Relaxed structures from a DFT study of H2 adsorbed on Mo(110) precovered with 10.7 F per nm²

They can include metastable forms and reference structures, such as a clean host or a free molecule. Learned potentials proposed many of the starting structures, and made any amorphous part.

A slab (F12H2Mo64), relaxed in rev-vdW-DF2 with the first 32 atoms held:
78
Lattice="10.9074 0 0 -3.6358 10.2836 0 0 0 22.5" pbc="T T F"
Mo 0 0 6
Mo 2.727 0 6
Mo 5.454 0 6
Mo 8.181 0 6
Mo -0.909 2.571 6
Mo 1.818 2.571 6
Mo 4.545 2.571 6
Mo 7.272 2.571 6
Mo -1.818 5.142 6
Mo 0.909 5.142 6
Mo 3.636 5.142 6
Mo 6.363 5.142 6
Mo -2.727 7.713 6
Mo 0 7.713 6
Mo 2.727 7.713 6
Mo 5.454 7.713 6
Mo 0.909 1.285 8.226
Mo 3.636 1.285 8.226
Mo 6.363 1.285 8.226
Mo 9.089 1.285 8.226
Mo 0 3.856 8.226
Mo 2.727 3.856 8.226
Mo 5.454 3.856 8.226
Mo 8.181 3.856 8.226
Mo -0.909 6.427 8.226
Mo 1.818 6.427 8.226
Mo 4.545 6.427 8.226
Mo 7.272 6.427 8.226
Mo -1.818 8.998 8.226
Mo 0.909 8.998 8.226
Mo 3.636 8.998 8.226
Mo 6.363 8.998 8.226
Mo -1.801 5.13 10.418
Mo 3.652 5.13 10.417
Mo -3.619 10.271 10.417
Mo 1.834 10.272 10.417
Mo 8.195 -0.001 10.478
Mo -0.903 2.558 10.478
Mo 1.829 2.562 10.486
Mo 4.551 2.557 10.48
Mo 7.283 2.563 10.485
Mo 0.924 5.141 10.48
Mo 6.377 5.141 10.48
Mo -2.721 7.699 10.479
Mo 0.012 7.704 10.486
Mo 2.733 7.699 10.48
Mo 5.466 7.705 10.486
Mo -0.894 10.283 10.479
Mo 0.919 1.241 12.638
Mo 6.375 1.238 12.64
Mo 0.015 3.845 12.636
Mo 5.467 3.847 12.634
Mo 2.775 3.86 12.641
Mo 8.229 3.861 12.64
Mo -0.899 6.382 12.642
Mo 4.557 6.38 12.641
Mo -1.8 8.987 12.637
Mo 0.954 9.004 12.642
Mo 3.651 8.988 12.635
Mo 6.408 9.003 12.638
Mo 3.859 1.129 12.669
Mo 9.313 1.128 12.668
Mo 2.04 6.27 12.669
Mo 7.494 6.269 12.67
F 2.15 0.416 14.138
F 7.621 0.427 14.137
F 1.289 2.943 14.057
F 6.742 2.945 14.056
F 3.955 2.952 14.136
F 9.41 2.959 14.136
F 0.346 5.564 14.135
F 5.806 5.571 14.136
F -0.527 8.085 14.06
F 2.142 8.105 14.135
F 4.926 8.088 14.057
F 7.596 8.112 14.135
H 10.523 0.168 16.097
H 9.819 0.418 16.185

A slab (F12H2Mo64), relaxed in rev-vdW-DF2 with the first 32 atoms held:
78
Lattice="10.9074 0 0 -3.6358 10.2836 0 0 0 22.5" pbc="T T F"
Mo 0 0 6
Mo 2.727 0 6
Mo 5.454 0 6
Mo 8.181 0 6
Mo -0.909 2.571 6
Mo 1.818 2.571 6
Mo 4.545 2.571 6
Mo 7.272 2.571 6
Mo -1.818 5.142 6
Mo 0.909 5.142 6
Mo 3.636 5.142 6
Mo 6.363 5.142 6
Mo -2.727 7.713 6
Mo 0 7.713 6
Mo 2.727 7.713 6
Mo 5.454 7.713 6
Mo 0.909 1.285 8.226
Mo 3.636 1.285 8.226
Mo 6.363 1.285 8.226
Mo 9.089 1.285 8.226
Mo 0 3.856 8.226
Mo 2.727 3.856 8.226
Mo 5.454 3.856 8.226
Mo 8.181 3.856 8.226
Mo -0.909 6.427 8.226
Mo 1.818 6.427 8.226
Mo 4.545 6.427 8.226
Mo 7.272 6.427 8.226
Mo -1.818 8.998 8.226
Mo 0.909 8.998 8.226
Mo 3.636 8.998 8.226
Mo 6.363 8.998 8.226
Mo -0.91 2.593 10.444
Mo -1.794 5.137 10.436
Mo 3.638 5.146 10.417
Mo 6.373 5.154 10.441
Mo -3.607 10.278 10.448
Mo 1.847 10.265 10.418
Mo 4.563 10.271 10.405
Mo 1.821 2.571 10.475
Mo 4.559 2.568 10.476
Mo 7.276 2.577 10.46
Mo 0.901 5.128 10.464
Mo 0.014 7.701 10.504
Mo 5.431 7.727 10.545
Mo 8.157 7.742 10.473
Mo -0.887 10.267 10.487
Mo 2.742 7.699 10.556
Mo 9.199 1.19 12.536
Mo 3.826 1.122 12.646
Mo 6.495 1.223 12.584
Mo 0.947 1.38 12.597
Mo 2.705 3.83 12.6
Mo 5.369 3.838 12.601
Mo 7.339 6.282 12.606
Mo -0.981 6.501 12.597
Mo -0.098 3.755 12.7
Mo 8.15 3.922 12.691
Mo 1.944 6.242 12.658
Mo 4.559 6.243 12.733
Mo -1.881 8.895 12.716
Mo 0.927 9.083 12.723
Mo 3.618 9.148 12.739
Mo 6.36 9.088 12.745
F 0.328 5.682 14.043
F 2.229 0.536 14.051
F 3.947 2.931 14.069
F 6.646 2.942 14.061
F 1.28 3.075 14.148
F 6.083 6.501 14.234
F -0.464 8.226 14.154
F 9.433 3.737 14.316
F 2.23 8.738 14.283
F 4.948 8.833 14.289
F 7.682 8.91 14.331
H 8.618 1.216 14.4
F 3.251 6.324 14.352
H 9.451 1.163 14.467

A slab (F12H2Mo64), relaxed in rev-vdW-DF2 with the first 32 atoms held:
78
Lattice="10.9074 0 0 -3.6358 10.2836 0 0 0 22.5" pbc="T T F"
Mo 0 0 6
Mo 2.727 0 6
Mo 5.454 0 6
Mo 8.181 0 6
Mo -0.909 2.571 6
Mo 1.818 2.571 6
Mo 4.545 2.571 6
Mo 7.272 2.571 6
Mo -1.818 5.142 6
Mo 0.909 5.142 6
Mo 3.636 5.142 6
Mo 6.363 5.142 6
Mo -2.727 7.713 6
Mo 0 7.713 6
Mo 2.727 7.713 6
Mo 5.454 7.713 6
Mo 0.909 1.285 8.226
Mo 3.636 1.285 8.226
Mo 6.363 1.285 8.226
Mo 9.089 1.285 8.226
Mo 0 3.856 8.226
Mo 2.727 3.856 8.226
Mo 5.454 3.856 8.226
Mo 8.181 3.856 8.226
Mo -0.909 6.427 8.226
Mo 1.818 6.427 8.226
Mo 4.545 6.427 8.226
Mo 7.272 6.427 8.226
Mo -1.818 8.998 8.226
Mo 0.909 8.998 8.226
Mo 3.636 8.998 8.226
Mo 6.363 8.998 8.226
Mo 0.015 0.001 10.43
Mo 4.56 2.552 10.427
Mo 9.997 2.558 10.421
Mo 9.076 5.135 10.444
Mo 2.745 7.699 10.416
Mo 8.171 7.709 10.42
Mo 1.826 2.566 10.46
Mo 7.264 2.571 10.496
Mo 0.922 5.129 10.482
Mo 3.642 5.114 10.467
Mo 6.365 5.142 10.518
Mo 0.017 7.7 10.476
Mo 5.468 7.703 10.521
Mo -0.901 10.275 10.489
Mo 1.839 10.262 10.486
Mo 4.551 10.281 10.479
Mo 9.154 1.228 12.633
Mo 0.917 1.316 12.628
Mo 3.675 1.257 12.621
Mo -0.004 3.848 12.633
Mo 8.346 3.876 12.62
Mo 1.89 6.37 12.619
Mo -0.953 6.512 12.58
Mo 4.527 6.503 12.624
Mo -1.788 9.016 12.597
Mo 6.529 8.976 12.616
Mo 6.426 1.369 12.7
Mo 2.908 3.684 12.667
Mo 5.39 3.78 12.702
Mo 1.161 8.832 12.669
Mo 3.619 8.964 12.707
Mo 7.456 6.422 12.785
H 9.46 2.845 13.748
H 10.381 0.362 13.756
F 5.638 5.424 14.037
F 0.264 5.573 14.026
F 4.832 0.267 14.091
F 2.171 0.395 14.065
F 7.619 0.362 14.121
F 1.243 2.998 14.113
F -0.511 8.177 14.069
F 2.867 5.28 14.151
F 6.151 2.72 14.315
F 8.104 5.083 14.324
F 4.359 7.847 14.276
F 7.073 7.816 14.324

A slab (F12H2Mo64), relaxed in rev-vdW-DF2 with the first 32 atoms held:
78
Lattice="10.9074 0 0 -3.6358 10.2836 0 0 0 22.5" pbc="T T F"
Mo 0 0 6
Mo 2.727 0 6
Mo 5.454 0 6
Mo 8.181 0 6
Mo -0.909 2.571 6
Mo 1.818 2.571 6
Mo 4.545 2.571 6
Mo 7.272 2.571 6
Mo -1.818 5.142 6
Mo 0.909 5.142 6
Mo 3.636 5.142 6
Mo 6.363 5.142 6
Mo -2.727 7.713 6
Mo 0 7.713 6
Mo 2.727 7.713 6
Mo 5.454 7.713 6
Mo 0.909 1.285 8.226
Mo 3.636 1.285 8.226
Mo 6.363 1.285 8.226
Mo 9.089 1.285 8.226
Mo 0 3.856 8.226
Mo 2.727 3.856 8.226
Mo 5.454 3.856 8.226
Mo 8.181 3.856 8.226
Mo -0.909 6.427 8.226
Mo 1.818 6.427 8.226
Mo 4.545 6.427 8.226
Mo 7.272 6.427 8.226
Mo -1.818 8.998 8.226
Mo 0.909 8.998 8.226
Mo 3.636 8.998 8.226
Mo 6.363 8.998 8.226
Mo 7.285 2.563 10.415
Mo 0.898 5.143 10.44
Mo 6.363 5.12 10.444
Mo -0.901 10.275 10.412
Mo 1.824 10.267 10.418
Mo 4.554 10.269 10.445
Mo -0.906 2.571 10.515
Mo 1.801 2.553 10.452
Mo 4.549 2.563 10.454
Mo -1.783 5.129 10.527
Mo 3.663 5.119 10.508
Mo -2.708 7.705 10.502
Mo 0.014 7.73 10.472
Mo 2.755 7.698 10.501
Mo 5.458 7.714 10.464
Mo 7.263 10.278 10.472
Mo 1.076 1.239 12.6
Mo 3.743 1.246 12.592
Mo 6.439 1.23 12.591
Mo 8.1 3.838 12.642
Mo 2.666 3.929 12.605
Mo 1.819 6.419 12.567
Mo 7.249 6.467 12.589
Mo 3.633 8.933 12.627
Mo -1.825 9.042 12.646
Mo 0.858 9.108 12.634
Mo 9.059 1.259 12.67
Mo 5.619 3.762 12.719
Mo -0.694 6.323 12.737
Mo 4.73 6.326 12.72
Mo 6.397 9.091 12.679
Mo 0.172 3.803 12.81
F 3.776 2.864 14.059
F 9.193 2.86 14.12
F 2.972 5.548 14.086
F 8.323 5.463 14.069
F 4.749 7.99 14.149
F -0.61 8.116 14.116
F 7.627 8.102 14.091
F 2.094 8.197 14.075
F 9.639 0.114 14.309
F 0.798 2.366 14.316
F 5.48 5.077 14.325
H 6.836 0.836 14.4
F -0.06 5.148 14.396
H 6.284 1.507 14.464

A slab (F12H2Mo64), relaxed in rev-vdW-DF2 with the first 32 atoms held:
78
Lattice="10.9074 0 0 -3.6358 10.2836 0 0 0 22.5" pbc="T T F"
Mo 0 0 6
Mo 2.727 0 6
Mo 5.454 0 6
Mo 8.181 0 6
Mo -0.909 2.571 6
Mo 1.818 2.571 6
Mo 4.545 2.571 6
Mo 7.272 2.571 6
Mo -1.818 5.142 6
Mo 0.909 5.142 6
Mo 3.636 5.142 6
Mo 6.363 5.142 6
Mo -2.727 7.713 6
Mo 0 7.713 6
Mo 2.727 7.713 6
Mo 5.454 7.713 6
Mo 0.909 1.285 8.226
Mo 3.636 1.285 8.226
Mo 6.363 1.285 8.226
Mo 9.089 1.285 8.226
Mo 0 3.856 8.226
Mo 2.727 3.856 8.226
Mo 5.454 3.856 8.226
Mo 8.181 3.856 8.226
Mo -0.909 6.427 8.226
Mo 1.818 6.427 8.226
Mo 4.545 6.427 8.226
Mo 7.272 6.427 8.226
Mo -1.818 8.998 8.226
Mo 0.909 8.998 8.226
Mo 3.636 8.998 8.226
Mo 6.363 8.998 8.226
Mo -1.801 5.124 10.429
Mo 3.662 5.123 10.431
Mo -3.617 10.276 10.422
Mo -0.901 10.281 10.449
Mo 1.842 10.272 10.42
Mo -0.91 2.588 10.46
Mo 1.81 2.567 10.495
Mo 4.558 2.567 10.491
Mo 7.265 2.572 10.493
Mo 0.931 5.125 10.487
Mo 6.387 5.128 10.492
Mo -2.724 7.707 10.462
Mo 0.009 7.706 10.485
Mo 2.731 7.698 10.474
Mo 5.461 7.717 10.495
Mo 4.529 10.269 10.454
Mo 9.218 1.182 12.529
Mo 3.767 1.108 12.581
Mo 0.928 1.288 12.627
Mo 7.48 6.295 12.648
Mo -0.903 6.431 12.605
Mo 4.562 6.409 12.617
Mo -1.83 8.997 12.647
Mo 0.913 8.961 12.601
Mo 6.373 8.999 12.635
Mo 6.307 1.234 12.716
Mo -0.056 3.779 12.703
Mo 5.415 3.771 12.71
Mo 2.786 3.893 12.714
Mo 8.241 3.905 12.726
Mo 2.049 6.262 12.654
Mo 3.664 9.08 12.693
F 2.179 0.467 14.124
F 6.78 2.944 14.119
F 1.332 2.993 14.109
F 0.421 5.627 14.052
F 5.867 5.62 14.084
F 2.097 7.978 14.056
F -0.557 8.117 14.082
F 4.899 8.093 14.094
F 7.591 8.15 14.131
F 6.879 0.076 14.348
F 4.042 3.561 14.335
F 9.507 3.727 14.364
H 9.515 0.97 14.487
H 8.84 1.419 14.498

A slab (F12Mo64), relaxed in rev-vdW-DF2 with the first 32 atoms held:
76
Lattice="10.9074 0 0 -3.6358 10.2836 0 0 0 22.5" pbc="T T F"
Mo 0 0 6
Mo 2.727 0 6
Mo 5.454 0 6
Mo 8.181 0 6
Mo -0.909 2.571 6
Mo 1.818 2.571 6
Mo 4.545 2.571 6
Mo 7.272 2.571 6
Mo -1.818 5.142 6
Mo 0.909 5.142 6
Mo 3.636 5.142 6
Mo 6.363 5.142 6
Mo -2.727 7.713 6
Mo 0 7.713 6
Mo 2.727 7.713 6
Mo 5.454 7.713 6
Mo 0.909 1.285 8.226
Mo 3.636 1.285 8.226
Mo 6.363 1.285 8.226
Mo 9.089 1.285 8.226
Mo 0 3.856 8.226
Mo 2.727 3.856 8.226
Mo 5.454 3.856 8.226
Mo 8.181 3.856 8.226
Mo -0.909 6.427 8.226
Mo 1.818 6.427 8.226
Mo 4.545 6.427 8.226
Mo 7.272 6.427 8.226
Mo -1.818 8.998 8.226
Mo 0.909 8.998 8.226
Mo 3.636 8.998 8.226
Mo 6.363 8.998 8.226
Mo -0.907 2.572 10.447
Mo -1.801 5.139 10.419
Mo 0.899 5.124 10.445
Mo 3.637 5.147 10.417
Mo 6.366 5.168 10.438
Mo -3.607 10.274 10.44
Mo 1.854 10.258 10.421
Mo 4.581 10.281 10.431
Mo 1.828 2.565 10.467
Mo 4.561 2.569 10.471
Mo 7.284 2.582 10.454
Mo 0.01 7.693 10.505
Mo 8.157 7.737 10.489
Mo -0.884 10.261 10.487
Mo 2.738 7.698 10.57
Mo 5.429 7.732 10.565
Mo 3.849 1.117 12.647
Mo 6.512 1.221 12.562
Mo 0.987 1.328 12.588
Mo 9.275 1.251 12.579
Mo 2.71 3.794 12.591
Mo 5.371 3.837 12.596
Mo 8.126 3.9 12.617
Mo 7.348 6.278 12.615
Mo -0.988 6.452 12.633
Mo -0.013 3.843 12.653
Mo 1.908 6.209 12.661
Mo 4.537 6.242 12.718
Mo -1.867 8.903 12.71
Mo 0.95 9.068 12.728
Mo 3.638 9.182 12.786
Mo 6.365 9.164 12.772
F 6.648 2.91 14.04
F 2.268 0.513 14.059
F 3.95 2.906 14.069
F 1.253 3.009 14.117
F 9.356 2.962 14.081
F 0.233 5.562 14.116
F -0.47 8.146 14.126
F 6.058 6.536 14.209
F 3.22 6.422 14.322
F 2.228 8.821 14.323
F 4.972 8.921 14.335
F 7.705 8.898 14.334
